Relaxed crystal structures

NaPd2Te3 (P-3m1), relaxed in r2SCAN+rVV10:
{"group": "P-3m1", "cell": {"a": 7.969, "c": 5.707}, "sites": [["Na", "2d", "1/3", "2/3", 0.3328], ["Pd", "1a", 0, 0, 0], ["Pd", "3e", 0.5, 0, 0], ["Te", "6i", 0.1717, 0.8283, 0.7698]]}

NaPt2Se3 (P-3m1), relaxed in r2SCAN+rVV10:
{"group": "P-3m1", "cell": {"a": 7.404, "c": 5.607}, "sites": [["Na", "2d", "1/3", "2/3", 0.3717], ["Pt", "1a", 0, 0, 0], ["Pt", "3e", 0.5, 0, 0], ["Se", "6i", 0.1708, 0.8292, 0.7773]]}

TlPd2Se3 (P-3m1), relaxed in PBEsol:
{"group": "P-3m1", "cell": {"a": 7.423, "c": 5.494}, "sites": [["Tl", "2d", "1/3", "2/3", 0.3555], ["Pd", "1a", 0, 0, 0], ["Pd", "3e", 0.5, 0, 0], ["Se", "6i", 0.1693, 0.8307, 0.7715]]}
